Relaxed structures from a DFT study of Sb substituting for Si at the coincidence interface of Si-terminated CoSi2(111) with β-Si3N4(0001)

They can include metastable forms and reference structures, such as a clean host or a free molecule. Learned potentials proposed many of the starting structures, and made any amorphous part.

A periodic cell (Co20N32SbSi63), relaxed in r2SCAN with the first 26 atoms held:
116
Lattice="7.5171 0 0 -3.7586 6.51 0 3.7586 -2.17 27.2728" pbc="T T T"
Si 3.755 2.171 0.519
Si 0.167 2.176 0.615
Si -1.964 5.275 0.615
Si 1.785 5.571 0.615
Si 9.728 -1.459 23.218
Si 5.142 -1.187 23.218
Si 7.67 2.648 23.218
N -0.004 4.341 23.22
N 2.367 0.247 23.263
N 6.115 1.931 23.263
N 2.783 4.335 23.263
N 8.937 -1.884 24.659
N 5.17 -0.29 24.659
N 8.434 2.176 24.659
Si 2.268 1.125 24.775
Si 5.404 1.406 24.775
N 3.755 2.171 24.774
Si 3.593 3.982 24.775
Si 9.295 -1.256 26.278
Si 5.535 -0.913 26.278
Si 7.711 2.172 26.278
Si 3.755 2.171 26.638
Co 7.246 -2.151 27.038
Co 9.51 0.845 27.038
Co 5.784 1.308 27.038
Co -0.004 4.341 27.212
Si 3.703 0.015 2.099
Si 5.641 3.203 2.099
Si 1.915 3.286 2.099
Si 7.512 -0.002 2.194
Co 0.043 2.177 2.858
Co 3.756 2.168 2.857
Co -1.901 5.38 2.861
Co 1.847 5.46 2.861
Si 1.895 1.063 3.637
Si 5.648 1.111 3.637
Si -0.003 4.341 3.622
Si 3.73 4.336 3.637
Si -0.001 2.165 5.16
Si 3.753 2.166 5.159
Si -1.886 5.418 5.16
Si 1.873 5.425 5.161
Co 1.874 1.083 5.921
Co 5.63 1.08 5.92
Co -0.005 4.335 5.906
Co 3.754 4.335 5.921
Si 3.746 -0.004 6.678
Si 7.511 -0.004 6.678
Si 5.635 3.245 6.678
Si 1.876 3.256 6.679
Si 1.859 1.112 8.206
Si 5.601 1.051 8.204
Si -0.008 4.331 8.187
Si 3.784 4.325 8.206
Co 7.508 -0.005 8.947
Co 3.694 -0.022 8.982
Co 5.67 3.207 8.98
Co 1.889 3.303 8.981
Si 0.054 2.213 9.728
Si 3.753 2.164 9.689
Si -1.876 5.345 9.727
Si 1.804 5.446 9.725
Si 3.558 -0.015 11.253
Si 5.735 3.088 11.254
Si 1.959 3.421 11.255
Sb 7.509 -0.004 11.406
Co 3.751 2.163 11.946
Co 5.434 -0.857 12.177
Co 0.291 2.219 12.178
Co 5.528 5.136 12.178
Si -0.007 4.336 12.595
Si 2.112 1.045 12.989
Si 5.54 1.308 12.99
Si 3.603 4.143 12.988
Si 5.228 -1.12 14.439
Si 0.169 2.534 14.44
Si 5.864 5.089 14.439
N -0.005 4.338 14.47
N 2.338 0.274 14.559
N 6.101 1.89 14.559
N 2.821 4.342 14.558
N 5.145 -0.239 15.95
Si 2.369 1.178 15.998
Si 5.303 1.465 15.998
N 0.973 2.167 15.95
N 3.753 2.169 15.981
Si 3.588 3.863 15.997
N 5.143 4.577 15.95
Si 5.13 -1.154 17.41
N 2.355 0.221 17.434
N 6.14 1.932 17.434
Si 0.188 2.639 17.41
N -0.005 4.339 17.397
N 2.766 4.354 17.434
Si 5.944 5.022 17.41
N 5.15 -0.216 18.868
Si 2.382 1.144 18.891
Si 5.328 1.494 18.891
N 0.99 2.153 18.868
N 3.754 2.169 18.893
Si 3.552 3.871 18.891
N 5.122 4.572 18.868
Si 9.698 -1.494 20.323
Si 5.127 -1.145 20.323
N 2.359 0.217 20.346
N 6.144 1.938 20.346
Si 7.714 2.639 20.323
N -0.004 4.34 20.316
N 2.761 4.355 20.346
N 5.156 -0.225 21.782
Si 2.376 1.158 21.802
Si 5.32 1.483 21.802
N 0.979 2.154 21.782
N 3.755 2.171 21.813
Si 3.567 3.87 21.803
N 5.129 4.582 21.782

A periodic cell (Co20N32SbSi63), relaxed in r2SCAN with the first 26 atoms held:
116
Lattice="7.5171 0 0 -3.7586 6.51 0 3.7586 -2.17 27.2728" pbc="T T T"
Si 3.755 2.171 0.519
Si 0.167 2.176 0.615
Si -1.964 5.275 0.615
Si 1.785 5.571 0.615
Si 9.728 -1.459 23.218
Si 5.142 -1.187 23.218
Si 7.67 2.648 23.218
N -0.004 4.341 23.22
N 2.367 0.247 23.263
N 6.115 1.931 23.263
N 2.783 4.335 23.263
N 8.937 -1.884 24.659
N 5.17 -0.29 24.659
N 8.434 2.176 24.659
Si 2.268 1.125 24.775
Si 5.404 1.406 24.775
N 3.755 2.171 24.774
Si 3.593 3.982 24.775
Si 9.295 -1.256 26.278
Si 5.535 -0.913 26.278
Si 7.711 2.172 26.278
Si 3.755 2.171 26.638
Co 7.246 -2.151 27.038
Co 9.51 0.845 27.038
Co 5.784 1.308 27.038
Co -0.004 4.341 27.212
Si 3.709 -0.001 2.098
Si 5.65 3.187 2.097
Si 1.925 3.271 2.097
Si 7.521 -0.021 2.192
Co 3.765 2.15 2.858
Co 0.054 2.158 2.855
Co -1.892 5.362 2.859
Co 1.854 5.444 2.858
Si 1.904 1.042 3.635
Si 5.659 1.091 3.635
Si 0.007 4.321 3.613
Si 3.739 4.318 3.633
Si 0.017 2.13 5.156
Si 3.77 2.132 5.157
Si -1.873 5.384 5.156
Si 1.891 5.395 5.156
Co 1.889 1.043 5.918
Co 5.654 1.048 5.916
Co 0.011 4.3 5.893
Co 3.769 4.302 5.915
Si 3.77 -0.043 6.66
Si 7.528 -0.042 6.693
Si 1.89 3.218 6.661
Si 5.652 3.213 6.667
Si 1.883 1.044 8.204
Si 5.636 0.997 8.201
Si 0.016 4.277 8.183
Si 3.796 4.288 8.204
Co 3.739 -0.091 8.948
Co 1.901 3.243 8.949
Co 7.53 -0.055 8.998
Co 5.692 3.17 8.958
Si 3.782 2.1 9.646
Si -1.893 5.34 9.734
Si 0.059 2.098 9.754
Si 1.888 5.41 9.781
Si 3.627 -0.083 11.202
Si 5.761 3.068 11.212
Si 1.923 3.219 11.159
Si 7.541 0.008 11.318
Co 3.797 2.01 11.886
Co 5.541 -0.872 12.145
Co 0.25 2.121 12.147
Co 5.588 5.237 12.057
Si 0.031 4.302 12.536
Si 2.034 0.912 12.879
Si 5.715 1.244 12.922
Sb 3.645 4.143 12.934
Si 0.138 2.512 14.417
N -0.044 4.33 14.413
Si 5.873 5.115 14.442
Si 5.174 -1.099 14.453
N 2.33 0.292 14.531
N 6.068 1.879 14.544
N 2.688 4.329 14.708
N 0.938 2.157 15.934
N 5.122 4.592 15.943
N 5.075 -0.22 15.961
Si 2.349 1.19 15.977
Si 5.272 1.477 15.99
N 3.729 2.188 15.995
Si 3.562 3.876 16.059
Si 5.103 -1.142 17.419
N 2.338 0.231 17.422
N 6.117 1.936 17.427
Si 0.166 2.638 17.399
N -0.023 4.34 17.387
Si 5.93 5.033 17.407
N 2.75 4.382 17.481
N 5.124 -0.206 18.877
Si 2.369 1.151 18.883
Si 5.312 1.503 18.891
N 0.974 2.156 18.859
N 3.739 2.181 18.899
Si 3.544 3.883 18.916
N 5.117 4.577 18.87
Si 9.695 -1.488 20.323
Si 5.118 -1.138 20.329
N 2.351 0.222 20.341
N 6.135 1.943 20.345
Si 7.706 2.641 20.319
N -0.009 4.343 20.315
N 2.754 4.366 20.364
N 5.148 -0.22 21.786
Si 2.373 1.16 21.8
Si 5.317 1.487 21.804
N 0.974 2.155 21.778
N 3.751 2.173 21.815
Si 3.567 3.873 21.808
N 5.129 4.583 21.782

A periodic cell (Co20N32SbSi63), relaxed in r2SCAN with the first 26 atoms held:
116
Lattice="7.5171 0 0 -3.7586 6.51 0 3.7586 -2.17 27.2728" pbc="T T T"
Si 3.755 2.171 0.519
Si 0.167 2.176 0.615
Si -1.964 5.275 0.615
Si 1.785 5.571 0.615
Si 9.728 -1.459 23.218
Si 5.142 -1.187 23.218
Si 7.67 2.648 23.218
N -0.004 4.341 23.22
N 2.367 0.247 23.263
N 6.115 1.931 23.263
N 2.783 4.335 23.263
N 8.937 -1.884 24.659
N 5.17 -0.29 24.659
N 8.434 2.176 24.659
Si 2.268 1.125 24.775
Si 5.404 1.406 24.775
N 3.755 2.171 24.774
Si 3.593 3.982 24.775
Si 9.295 -1.256 26.278
Si 5.535 -0.913 26.278
Si 7.711 2.172 26.278
Si 3.755 2.171 26.638
Co 7.246 -2.151 27.038
Co 9.51 0.845 27.038
Co 5.784 1.308 27.038
Co -0.004 4.341 27.212
Si 3.69 0.016 2.099
Si 5.631 3.204 2.099
Si 1.902 3.29 2.102
Si 7.495 -0.001 2.191
Co 0.029 2.18 2.859
Co 3.742 2.172 2.856
Co -1.917 5.381 2.86
Co 1.828 5.462 2.862
Si 1.877 1.065 3.634
Si 5.631 1.111 3.635
Si -0.022 4.343 3.625
Si 3.711 4.341 3.635
Si -0.03 2.169 5.16
Si 3.728 2.171 5.156
Si -1.915 5.428 5.158
Si 1.844 5.428 5.16
Co 1.849 1.093 5.918
Co 5.603 1.081 5.918
Co -0.04 4.343 5.913
Co 3.727 4.342 5.919
Si 3.72 0 6.684
Si 7.484 0.002 6.691
Si 1.842 3.272 6.672
Si 5.604 3.251 6.673
Si 5.59 1.049 8.193
Si 1.821 1.125 8.18
Si -0.066 4.35 8.199
Si 3.755 4.353 8.201
Co 3.665 -0.008 8.998
Co 7.498 0.008 9.006
Co 5.622 3.198 8.953
Co 1.835 3.363 8.975
Si 3.625 2.154 9.623
Si 0.084 2.139 9.733
Si -1.948 5.403 9.76
Si 1.832 5.546 9.775
Si 1.874 3.536 11.204
Si 3.563 -0.007 11.276
Si 7.551 -0.03 11.327
Sb 5.575 2.982 11.349
Co 3.362 2.159 11.95
Co 5.521 -0.805 12.161
Co 0.412 2.121 12.213
Co 5.491 5.197 12.194
Si 0.036 4.382 12.595
Si 3.494 4.348 12.894
Si 1.95 0.752 12.985
Si 6.022 1.098 13.031
Si 5.258 -1.129 14.443
Si 0.218 2.545 14.448
Si 5.882 5.081 14.445
N 0.022 4.34 14.457
N 2.845 4.334 14.549
N 2.382 0.257 14.602
N 6.139 1.889 14.574
N 5.165 -0.24 15.944
N 5.166 4.562 15.949
Si 2.399 1.182 16.012
Si 5.321 1.463 16.001
N 1.005 2.174 15.958
N 3.78 2.168 15.985
Si 3.609 3.858 15.986
Si 5.148 -1.157 17.407
N 2.37 0.22 17.443
N 6.16 1.927 17.435
Si 0.206 2.639 17.414
N 0.012 4.339 17.392
N 2.785 4.354 17.424
Si 5.96 5.021 17.411
N 5.163 -0.218 18.864
Si 2.394 1.143 18.898
Si 5.341 1.492 18.891
N 1.003 2.155 18.873
N 3.767 2.168 18.892
Si 3.564 3.87 18.887
N 5.135 4.569 18.867
Si 9.705 -1.494 20.325
Si 5.136 -1.146 20.322
N 6.152 1.937 20.347
Si 7.722 2.639 20.325
N 0.003 4.34 20.313
N 2.769 4.354 20.341
N 2.366 0.216 20.351
N 5.16 -0.226 21.779
Si 2.38 1.158 21.806
Si 5.324 1.482 21.803
N 0.984 2.156 21.783
N 3.758 2.17 21.811
Si 3.57 3.87 21.803
N 5.132 4.581 21.78

A periodic cell (Co20N32SbSi63), relaxed in r2SCAN with the first 26 atoms held:
116
Lattice="7.5171 0 0 -3.7586 6.51 0 3.7586 -2.17 27.2728" pbc="T T T"
Si 3.755 2.171 0.519
Si 0.167 2.176 0.615
Si -1.964 5.275 0.615
Si 1.785 5.571 0.615
Si 9.728 -1.459 23.218
Si 5.142 -1.187 23.218
Si 7.67 2.648 23.218
N -0.004 4.341 23.22
N 2.367 0.247 23.263
N 6.115 1.931 23.263
N 2.783 4.335 23.263
N 8.937 -1.884 24.659
N 5.17 -0.29 24.659
N 8.434 2.176 24.659
Si 2.268 1.125 24.775
Si 5.404 1.406 24.775
N 3.755 2.171 24.774
Si 3.593 3.982 24.775
Si 9.295 -1.256 26.278
Si 5.535 -0.913 26.278
Si 7.711 2.172 26.278
Si 3.755 2.171 26.638
Co 7.246 -2.151 27.038
Co 9.51 0.845 27.038
Co 5.784 1.308 27.038
Co -0.004 4.341 27.212
Si 3.701 0.015 2.096
Si 5.641 3.202 2.096
Si 1.916 3.287 2.097
Si 7.511 -0.002 2.192
Co 0.044 2.176 2.856
Co 3.756 2.168 2.855
Co -1.903 5.38 2.857
Co 1.846 5.462 2.857
Si 1.894 1.062 3.631
Si 5.648 1.111 3.631
Si -0.003 4.341 3.611
Si 3.728 4.336 3.631
Si 0 2.163 5.155
Si 3.753 2.166 5.156
Si -1.888 5.418 5.155
Si 1.873 5.426 5.156
Co 1.875 1.081 5.913
Co 5.631 1.082 5.912
Co -0.006 4.335 5.891
Co 3.752 4.335 5.913
Si 3.749 -0.009 6.664
Si 7.51 -0.004 6.677
Si 5.636 3.249 6.664
Si 1.87 3.256 6.665
Si 5.614 1.046 8.192
Si 1.848 1.103 8.194
Si -0.009 4.33 8.184
Si 3.78 4.338 8.194
Co 3.7 -0.033 8.957
Co 7.508 -0.005 8.972
Co 5.675 3.217 8.958
Co 1.877 3.304 8.958
Si 3.753 2.163 9.636
Si 0.044 2.135 9.769
Si -1.94 5.392 9.767
Si 1.875 5.477 9.77
Si 3.63 0.131 11.156
Si 5.569 3.081 11.159
Si 2.047 3.274 11.159
Si 7.509 -0.005 11.306
Co 3.752 2.162 11.961
Co 5.579 -0.756 12.145
Co 0.3 2.046 12.145
Co 5.373 5.215 12.143
Sb -0.006 4.337 12.41
Si 2.053 0.911 12.948
Si 3.513 4.263 12.944
Si 5.686 1.327 12.952
Si 5.241 -1.093 14.464
Si 0.183 2.512 14.466
N -0.005 4.339 14.54
Si 5.835 5.089 14.464
N 2.369 0.261 14.564
N 6.096 1.927 14.566
N 2.793 4.322 14.562
N 5.164 -0.218 15.966
Si 2.385 1.166 15.999
Si 5.306 1.486 16.001
N 0.98 2.141 15.967
N 3.753 2.17 15.993
Si 3.568 3.856 15.998
N 5.116 4.585 15.966
Si 5.128 -1.148 17.418
N 2.367 0.214 17.441
N 6.14 1.946 17.441
Si 0.193 2.639 17.418
N -0.005 4.34 17.396
N 2.754 4.348 17.44
Si 5.94 5.018 17.417
N 5.152 -0.212 18.874
Si 2.385 1.141 18.894
Si 5.329 1.499 18.894
N 0.992 2.15 18.874
N 3.754 2.17 18.898
Si 3.547 3.87 18.894
N 5.118 4.572 18.874
Si 9.697 -1.494 20.326
Si 5.127 -1.144 20.326
N 2.36 0.216 20.35
N 6.144 1.94 20.35
Si 7.715 2.639 20.326
N -0.004 4.34 20.316
N 2.758 4.355 20.35
N 5.155 -0.224 21.784
Si 2.377 1.158 21.804
Si 5.32 1.484 21.804
N 0.98 2.155 21.784
N 3.754 2.171 21.815
Si 3.567 3.87 21.804
N 5.128 4.581 21.784

A slab (Co20N32SbSi63), relaxed in r2SCAN with the first 26 atoms held:
116
Lattice="7.5171 0 0 -3.7586 6.51 0 0 0 38.84" pbc="T T F"
Si 0.153 2.648 15.513
N -0.004 4.341 15.516
Si -1.548 5.051 15.513
Si 1.383 5.323 15.513
N 2.367 0.247 15.559
N 6.115 1.93 15.559
N 2.783 4.335 15.559
N 0.917 2.176 16.954
N -2.339 4.626 16.954
N 1.41 6.22 16.954
Si 2.268 1.125 17.071
Si 5.404 1.406 17.071
N 3.755 2.171 17.07
Si 3.593 3.981 17.071
Si 0.194 2.171 18.574
Si -1.982 5.254 18.574
Si 1.775 5.597 18.574
Si 3.755 2.171 18.934
Co 1.993 0.845 19.334
Co 5.784 1.308 19.334
Co 3.487 4.359 19.334
Co -0.004 4.341 19.508
Si 7.513 0.001 20.088
Si 3.926 0.006 20.184
Si 1.795 3.105 20.184
Si 5.544 3.401 20.184
N -0.004 4.341 6.496
N 2.316 0.265 6.724
N 6.125 1.877 6.724
N 2.824 4.37 6.724
Si -0.03 2.67 6.977
Si -1.438 5.198 6.977
Si 1.456 5.154 6.977
Si 2.369 1.163 8.144
Si 5.32 1.474 8.144
Si 3.575 3.875 8.144
N 3.755 2.171 8.187
N 1.012 2.252 8.243
N -2.32 4.505 8.243
N 1.297 6.265 8.243
N 2.314 0.241 9.672
N 6.146 1.888 9.672
Si 0.178 2.627 9.723
N -0.004 4.341 9.678
N 2.804 4.383 9.672
Si -1.579 5.04 9.723
Si 1.39 5.355 9.723
Si 2.382 1.146 11.143
Si 5.329 1.494 11.143
N 3.755 2.171 11.148
Si 3.554 3.872 11.143
N 0.991 2.162 11.164
N -2.388 4.568 11.164
N 1.386 6.292 11.164
N 2.36 0.224 12.618
N 6.138 1.936 12.618
Si 0.192 2.637 12.618
N -0.004 4.341 12.608
N 2.766 4.352 12.618
Si -1.577 5.023 12.618
Si 1.374 5.362 12.618
Si 2.377 1.156 14.087
Si 5.323 1.484 14.086
N 0.976 2.151 14.074
N 3.755 2.171 14.098
Si 3.565 3.872 14.087
N -2.389 4.587 14.074
N 1.402 6.284 14.074
Si 1.886 1.034 21.675
Si 5.675 1.133 21.673
Si 3.699 4.364 21.672
Si -0.006 4.348 21.768
Co 3.807 0.015 22.448
Co 7.51 0.003 22.444
Co 1.856 3.21 22.442
Co 5.598 3.305 22.445
Si -0.038 2.171 23.223
Si 3.754 2.175 23.223
Si 1.892 5.401 23.229
Si -1.87 5.458 23.23
Si 3.762 0.009 24.76
Si 7.511 0.008 24.758
Si 1.868 3.253 24.757
Si 5.626 3.271 24.759
Co -0.015 2.178 25.507
Co 3.752 2.179 25.521
Co -1.881 5.443 25.52
Co 1.878 5.426 25.518
Si 1.867 1.101 26.294
Si 5.633 1.092 26.293
Si -0.006 4.348 26.296
Si 3.757 4.353 26.295
Si -0.009 2.189 27.802
Si 3.751 2.193 27.827
Si -1.888 5.445 27.824
Si 1.877 5.441 27.822
Co 1.868 1.106 28.595
Co 5.632 1.102 28.595
Co -0.007 4.353 28.595
Co 3.755 4.356 28.597
Si 3.75 0.013 29.371
Si 7.51 0.011 29.387
Si -1.887 3.269 29.387
Si 1.875 3.272 29.387
Si 1.868 1.112 30.882
Si 5.635 1.111 30.882
Si -0.007 4.359 30.882
Si 3.752 4.364 30.892
Co 3.751 0.024 31.661
Co 7.51 0.005 31.686
Co 1.887 3.287 31.684
Co 5.617 3.286 31.684
Si 3.752 2.175 32.271
Si -1.871 5.456 32.272
Si 1.856 5.457 32.273
Sb -0.007 2.193 32.893

A slab (Co20N32SbSi63), relaxed in r2SCAN with the first 26 atoms held:
116
Lattice="7.5171 0 0 -3.7586 6.51 0 0 0 38.84" pbc="T T F"
Si 0.153 2.648 15.513
N -0.004 4.341 15.516
Si -1.548 5.051 15.513
Si 1.383 5.323 15.513
N 2.367 0.247 15.559
N 6.115 1.93 15.559
N 2.783 4.335 15.559
N 0.917 2.176 16.954
N -2.339 4.626 16.954
N 1.41 6.22 16.954
Si 2.268 1.125 17.071
Si 5.404 1.406 17.071
N 3.755 2.171 17.07
Si 3.593 3.981 17.071
Si 0.194 2.171 18.574
Si -1.982 5.254 18.574
Si 1.775 5.597 18.574
Si 3.755 2.171 18.934
Co 1.993 0.845 19.334
Co 5.784 1.308 19.334
Co 3.487 4.359 19.334
Co -0.004 4.341 19.508
Si 7.513 0.001 20.088
Si 3.926 0.006 20.184
Si 1.795 3.105 20.184
Si 5.544 3.401 20.184
N -0.004 4.341 6.496
N 2.316 0.265 6.724
N 6.125 1.877 6.724
N 2.824 4.37 6.724
Si -0.029 2.67 6.977
Si -1.438 5.198 6.977
Si 1.456 5.154 6.977
Si 2.369 1.163 8.144
Si 5.32 1.474 8.144
Si 3.575 3.875 8.144
N 3.755 2.171 8.185
N 1.012 2.252 8.243
N -2.32 4.505 8.243
N 1.297 6.265 8.243
N 2.315 0.241 9.672
N 6.146 1.888 9.672
Si 0.178 2.627 9.723
N -0.004 4.341 9.678
N 2.804 4.383 9.672
Si -1.579 5.04 9.723
Si 1.389 5.355 9.723
Si 2.382 1.146 11.143
Si 5.329 1.494 11.143
N 3.755 2.171 11.147
Si 3.554 3.872 11.143
N 0.991 2.161 11.164
N -2.389 4.569 11.164
N 1.386 6.292 11.164
N 2.36 0.224 12.618
N 6.138 1.936 12.618
Si 0.192 2.638 12.617
N -0.004 4.341 12.608
N 2.766 4.352 12.618
Si -1.576 5.023 12.617
Si 1.374 5.362 12.617
Si 2.376 1.156 14.086
Si 5.323 1.484 14.086
N 0.976 2.151 14.074
N 3.755 2.171 14.098
Si 3.565 3.872 14.086
N -2.389 4.587 14.074
N 1.403 6.284 14.074
Si 1.885 1.031 21.674
Si 5.674 1.133 21.672
Si 3.697 4.362 21.673
Si -0.007 4.346 21.767
Co 3.807 0.013 22.447
Co 7.509 0.003 22.443
Co 1.853 3.206 22.444
Co 5.597 3.303 22.447
Si -0.039 2.168 23.226
Si 3.753 2.172 23.224
Si 1.891 5.398 23.225
Si -1.872 5.456 23.226
Si 3.759 0.006 24.762
Si 7.508 0.005 24.756
Si 1.867 3.249 24.76
Si 5.621 3.268 24.762
Co -0.018 2.171 25.513
Co 3.749 2.175 25.522
Co -1.889 5.442 25.513
Co 1.879 5.425 25.512
Si 1.863 1.094 26.305
Si 5.631 1.085 26.304
Si -0.009 4.348 26.281
Si 3.754 4.353 26.304
Si -0.013 2.179 27.817
Si 3.747 2.183 27.813
Si -1.893 5.444 27.817
Si 1.876 5.44 27.815
Co -0.01 4.352 28.539
Co 1.864 1.097 28.615
Co 5.628 1.092 28.615
Co 3.752 4.352 28.614
Si 7.507 0.007 29.413
Si 3.745 0.083 29.388
Si 1.934 3.228 29.391
Si 5.564 3.223 29.392
Si 1.869 1.103 30.94
Si 5.624 1.102 30.941
Si 3.748 4.356 30.94
Sb -0.011 4.356 30.954
Co 7.506 0.015 31.701
Co 3.746 0.086 31.798
Co 1.931 3.235 31.799
Co 5.566 3.235 31.8
Si -0.011 2.095 32.506
Si 3.748 2.183 32.488
Si -1.969 5.48 32.506
Si 1.945 5.482 32.507
